Relaxed surfaces of Fe7Ga (I4/mmm)

Miller indices refer to the conventional cell with roughly a = 4.1 Å, c = 11.5 Å. A slab's termination, or an adsorbate's site, needn't be the most stable one. Unless it was free, the lattice is the bulk crystal's, which may come from another functional.

A (100) slab (35 Fe and 5 Ga atoms, net moment 86.9 μB), relaxed in RPBE:
40
Lattice="4.1157 0 0 0 11.5974 0 0 0 22.3714" pbc="T T F"
Ga 0 5.799 6.883
Fe 2.058 1.507 7.082
Fe 0 2.951 7.092
Fe 2.058 4.34 7.145
Fe 2.058 7.257 7.145
Fe 0 8.647 7.092
Fe 2.058 10.09 7.082
Fe 0 0 7.177
Fe 0 1.5 9.113
Fe 2.058 2.893 9.125
Fe 0 4.33 9.105
Fe 0 7.267 9.105
Fe 2.058 8.704 9.125
Fe 0 10.097 9.113
Ga 2.058 0 9.166
Fe 2.058 5.799 9.151
Fe 0 0 11.186
Fe 2.058 1.509 11.186
Fe 0 2.928 11.186
Fe 2.058 4.309 11.186
Ga 0 5.799 11.186
Fe 2.058 7.289 11.186
Fe 0 8.669 11.186
Fe 2.058 10.088 11.186
Ga 2.058 0 13.205
Fe 2.058 2.893 13.246
Fe 2.058 5.799 13.221
Fe 2.058 8.704 13.246
Fe 0 1.5 13.258
Fe 0 4.33 13.266
Fe 0 7.267 13.266
Fe 0 10.097 13.258
Fe 0 0 15.195
Fe 2.058 4.34 15.227
Fe 2.058 7.257 15.227
Fe 2.058 1.507 15.289
Fe 0 2.951 15.279
Fe 0 8.647 15.279
Fe 2.058 10.09 15.289
Ga 0 5.799 15.488

A (100) slab with H added as an adsorbate (70 Fe, 10 Ga and 1 H atoms, net moment 174.3 μB), relaxed in RPBE with the first 48 atoms held:
81
Lattice="8.2314 0 0 0 11.5974 0 0 0 22.3714" pbc="T T F"
Ga 0 5.799 5.633
Ga 4.116 5.799 5.633
Fe 2.058 1.507 5.832
Fe 6.174 1.507 5.832
Fe 0 2.951 5.842
Fe 4.116 2.951 5.842
Fe 0 8.647 5.842
Fe 4.116 8.647 5.842
Fe 2.058 10.09 5.832
Fe 6.174 10.09 5.832
Fe 0 0 5.927
Fe 4.116 0 5.927
Fe 2.058 4.34 5.895
Fe 6.174 4.34 5.895
Fe 2.058 7.257 5.895
Fe 6.174 7.257 5.895
Ga 2.058 0 7.916
Ga 6.174 0 7.916
Fe 0 1.5 7.863
Fe 4.116 1.5 7.863
Fe 2.058 2.893 7.875
Fe 6.174 2.893 7.875
Fe 0 4.33 7.855
Fe 4.116 4.33 7.855
Fe 2.058 5.799 7.901
Fe 6.174 5.799 7.901
Fe 0 7.267 7.855
Fe 4.116 7.267 7.855
Fe 2.058 8.704 7.875
Fe 6.174 8.704 7.875
Fe 0 10.097 7.863
Fe 4.116 10.097 7.863
Fe 0 0 9.936
Fe 4.116 0 9.936
Fe 2.058 1.509 9.936
Fe 6.174 1.509 9.936
Fe 0 2.928 9.936
Fe 4.116 2.928 9.936
Fe 2.058 4.309 9.936
Fe 6.174 4.309 9.936
Ga 0 5.799 9.936
Ga 4.116 5.799 9.936
Fe 2.058 7.289 9.936
Fe 6.174 7.289 9.936
Fe 0 8.669 9.936
Fe 4.116 8.669 9.936
Fe 2.058 10.088 9.936
Fe 6.174 10.088 9.936
Ga 2.063 0 11.95
Ga 6.18 0 11.965
Fe 0 1.5 12
Fe 4.121 1.5 12.011
Fe 2.061 2.884 12.007
Fe 6.177 2.892 11.997
Fe 0.006 4.33 12.016
Fe 4.116 4.33 12.018
Fe 2.06 5.798 11.97
Fe 6.176 5.799 11.966
Fe 0.006 7.268 12.016
Fe 4.116 7.268 12.018
Fe 2.061 8.714 12.007
Fe 6.177 8.706 11.997
Fe 0 10.097 12
Fe 4.121 10.098 12.011
Fe 0.021 0 13.954
Fe 4.149 0 13.95
Fe 6.182 1.51 14.038
Fe 0.002 2.956 14.031
Fe 4.121 2.953 14.033
Fe 2.064 4.339 13.973
Fe 6.179 4.348 13.973
Fe 6.178 7.25 13.973
Fe 2.064 7.258 13.973
Fe 0.003 8.641 14.03
Fe 4.12 8.646 14.034
Fe 6.182 10.087 14.038
Fe 2.055 1.493 14.063
Fe 2.055 10.104 14.062
Ga 0.007 5.799 14.246
Ga 4.119 5.799 14.25
H 1.54 0 14.967

A (100) slab with CH3 added as an adsorbate (1 C, 70 Fe, 10 Ga and 3 H atoms, net moment 174.1 μB), relaxed in RPBE with the first 48 atoms held:
84
Lattice="8.2314 0 0 0 11.5974 0 0 0 22.3714" pbc="T T F"
Ga 0 5.799 5.633
Ga 4.116 5.799 5.633
Fe 2.058 1.507 5.832
Fe 6.174 1.507 5.832
Fe 0 2.951 5.842
Fe 4.116 2.951 5.842
Fe 0 8.647 5.842
Fe 4.116 8.647 5.842
Fe 2.058 10.09 5.832
Fe 6.174 10.09 5.832
Fe 0 0 5.927
Fe 4.116 0 5.927
Fe 2.058 4.34 5.895
Fe 6.174 4.34 5.895
Fe 2.058 7.257 5.895
Fe 6.174 7.257 5.895
Ga 2.058 0 7.916
Ga 6.174 0 7.916
Fe 0 1.5 7.863
Fe 4.116 1.5 7.863
Fe 2.058 2.893 7.875
Fe 6.174 2.893 7.875
Fe 0 4.33 7.855
Fe 4.116 4.33 7.855
Fe 2.058 5.799 7.901
Fe 6.174 5.799 7.901
Fe 0 7.267 7.855
Fe 4.116 7.267 7.855
Fe 2.058 8.704 7.875
Fe 6.174 8.704 7.875
Fe 0 10.097 7.863
Fe 4.116 10.097 7.863
Fe 0 0 9.936
Fe 4.116 0 9.936
Fe 2.058 1.509 9.936
Fe 6.174 1.509 9.936
Fe 0 2.928 9.936
Fe 4.116 2.928 9.936
Fe 2.058 4.309 9.936
Fe 6.174 4.309 9.936
Ga 0 5.799 9.936
Ga 4.116 5.799 9.936
Fe 2.058 7.289 9.936
Fe 6.174 7.289 9.936
Fe 0 8.669 9.936
Fe 4.116 8.669 9.936
Fe 2.058 10.088 9.936
Fe 6.174 10.088 9.936
Ga 2.069 0 11.961
Ga 6.185 0 11.966
Fe 0.003 1.496 12.003
Fe 4.125 1.502 12.005
Fe 2.063 2.881 12.009
Fe 6.179 2.895 11.993
Fe 0.009 4.331 12.011
Fe 4.116 4.33 12.018
Fe 2.061 5.799 11.97
Fe 6.176 5.799 11.965
Fe 0.009 7.266 12.011
Fe 4.116 7.268 12.018
Fe 2.063 8.717 12.009
Fe 6.179 8.703 11.993
Fe 0.003 10.101 12.003
Fe 4.125 10.095 12.005
Fe 4.18 0 13.925
Fe 0.029 0 13.977
Fe 6.188 1.524 14.032
Fe 4.117 2.945 14.032
Fe 0.005 2.967 14.011
Fe 2.069 4.337 13.975
Fe 6.175 4.35 13.971
Fe 6.175 7.248 13.971
Fe 2.069 7.261 13.975
Fe 0.005 8.631 14.011
Fe 4.117 8.652 14.032
Fe 6.188 10.074 14.032
Fe 2.047 1.478 14.074
Fe 2.047 10.119 14.074
Ga 0.009 5.799 14.241
Ga 4.119 5.799 14.25
C 1.46 0 15.691
H 2.01 0.877 16.115
H 2.01 10.721 16.115
H 0.469 0 16.188

A (100) slab with CH3 added as an adsorbate (1 C, 70 Fe, 10 Ga and 3 H atoms, net moment 173.7 μB), relaxed in RPBE with the first 48 atoms held:
84
Lattice="8.2314 0 0 0 11.5974 0 0 0 22.3714" pbc="T T F"
Ga 0 5.799 5.633
Ga 4.116 5.799 5.633
Fe 2.058 1.507 5.832
Fe 6.174 1.507 5.832
Fe 0 2.951 5.842
Fe 4.116 2.951 5.842
Fe 0 8.647 5.842
Fe 4.116 8.647 5.842
Fe 2.058 10.09 5.832
Fe 6.174 10.09 5.832
Fe 0 0 5.927
Fe 4.116 0 5.927
Fe 2.058 4.34 5.895
Fe 6.174 4.34 5.895
Fe 2.058 7.257 5.895
Fe 6.174 7.257 5.895
Ga 2.058 0 7.916
Ga 6.174 0 7.916
Fe 0 1.5 7.863
Fe 4.116 1.5 7.863
Fe 2.058 2.893 7.875
Fe 6.174 2.893 7.875
Fe 0 4.33 7.855
Fe 4.116 4.33 7.855
Fe 2.058 5.799 7.901
Fe 6.174 5.799 7.901
Fe 0 7.267 7.855
Fe 4.116 7.267 7.855
Fe 2.058 8.704 7.875
Fe 6.174 8.704 7.875
Fe 0 10.097 7.863
Fe 4.116 10.097 7.863
Fe 0 0 9.936
Fe 4.116 0 9.936
Fe 2.058 1.509 9.936
Fe 6.174 1.509 9.936
Fe 0 2.928 9.936
Fe 4.116 2.928 9.936
Fe 2.058 4.309 9.936
Fe 6.174 4.309 9.936
Ga 0 5.799 9.936
Ga 4.116 5.799 9.936
Fe 2.058 7.289 9.936
Fe 6.174 7.289 9.936
Fe 0 8.669 9.936
Fe 4.116 8.669 9.936
Fe 2.058 10.088 9.936
Fe 6.174 10.088 9.936
Ga 2.061 0.005 11.963
Fe 0.003 1.501 12.006
Fe 4.115 1.503 12.014
Fe 2.059 2.89 11.993
Fe 6.176 2.89 11.996
Fe 0.003 4.323 12.03
Fe 4.114 4.335 12.014
Fe 2.058 5.801 11.953
Fe 6.177 5.796 11.968
Fe 0.002 7.263 12.018
Fe 4.12 7.266 12.017
Fe 2.057 8.702 11.991
Fe 6.181 8.705 11.996
Fe 0.001 10.108 12.021
Fe 4.118 10.092 12.004
Ga 6.177 11.596 11.952
Fe 2.062 4.366 13.942
Fe 4.114 11.584 13.934
Fe 0.026 0.017 13.982
Fe 6.118 1.51 14.018
Fe 4.111 2.968 14.026
Fe 6.191 4.342 13.972
Fe 2.062 7.246 13.968
Fe 6.184 7.25 13.972
Fe 0.003 8.648 14.034
Fe 4.125 8.637 14.034
Fe 2.072 10.07 14.021
Fe 6.187 10.095 14.032
Fe 2.063 1.505 14.057
Fe 0.022 2.934 14.068
Ga 0.004 5.801 14.265
Ga 4.131 5.797 14.252
C 0.593 1.43 15.658
H 0.056 0.513 16.016
H 8.211 2.269 16.074
H 1.543 1.451 16.232

A (100) slab (70 Fe and 10 Ga atoms, net moment 174.3 μB), relaxed in RPBE with the first 48 atoms held:
80
Lattice="8.2314 0 0 0 11.5974 0 0 0 22.3714" pbc="T T F"
Ga 0 5.799 5.633
Ga 4.116 5.799 5.633
Fe 2.058 1.507 5.832
Fe 6.174 1.507 5.832
Fe 0 2.951 5.842
Fe 4.116 2.951 5.842
Fe 0 8.647 5.842
Fe 4.116 8.647 5.842
Fe 2.058 10.09 5.832
Fe 6.174 10.09 5.832
Fe 0 0 5.927
Fe 4.116 0 5.927
Fe 2.058 4.34 5.895
Fe 6.174 4.34 5.895
Fe 2.058 7.257 5.895
Fe 6.174 7.257 5.895
Ga 2.058 0 7.916
Ga 6.174 0 7.916
Fe 0 1.5 7.863
Fe 4.116 1.5 7.863
Fe 2.058 2.893 7.875
Fe 6.174 2.893 7.875
Fe 0 4.33 7.855
Fe 4.116 4.33 7.855
Fe 2.058 5.799 7.901
Fe 6.174 5.799 7.901
Fe 0 7.267 7.855
Fe 4.116 7.267 7.855
Fe 2.058 8.704 7.875
Fe 6.174 8.704 7.875
Fe 0 10.097 7.863
Fe 4.116 10.097 7.863
Fe 0 0 9.936
Fe 4.116 0 9.936
Fe 2.058 1.509 9.936
Fe 6.174 1.509 9.936
Fe 0 2.928 9.936
Fe 4.116 2.928 9.936
Fe 2.058 4.309 9.936
Fe 6.174 4.309 9.936
Ga 0 5.799 9.936
Ga 4.116 5.799 9.936
Fe 2.058 7.289 9.936
Fe 6.174 7.289 9.936
Fe 0 8.669 9.936
Fe 4.116 8.669 9.936
Fe 2.058 10.088 9.936
Fe 6.174 10.088 9.936
Ga 2.06 0 11.955
Ga 6.175 0 11.954
Fe 0.002 1.5 12.008
Fe 4.118 1.5 12.007
Fe 2.059 2.892 11.997
Fe 6.175 2.892 11.996
Fe 0.001 4.33 12.016
Fe 4.117 4.33 12.016
Fe 2.059 5.799 11.97
Fe 6.175 5.799 11.971
Fe 0.001 7.268 12.016
Fe 4.117 7.268 12.016
Fe 2.059 8.706 11.997
Fe 6.175 8.705 11.996
Fe 0.002 10.097 12.008
Fe 4.118 10.097 12.007
Fe 0.001 0 13.943
Fe 4.118 0 13.943
Fe 2.061 1.506 14.038
Fe 6.177 1.508 14.037
Fe 0.003 2.953 14.03
Fe 4.117 2.952 14.031
Fe 2.061 4.344 13.977
Fe 6.175 4.343 13.977
Fe 2.061 7.254 13.977
Fe 6.175 7.255 13.977
Fe 0.003 8.644 14.03
Fe 4.117 8.646 14.031
Fe 2.061 10.091 14.038
Fe 6.177 10.09 14.037
Ga 0.002 5.799 14.24
Ga 4.119 5.799 14.241
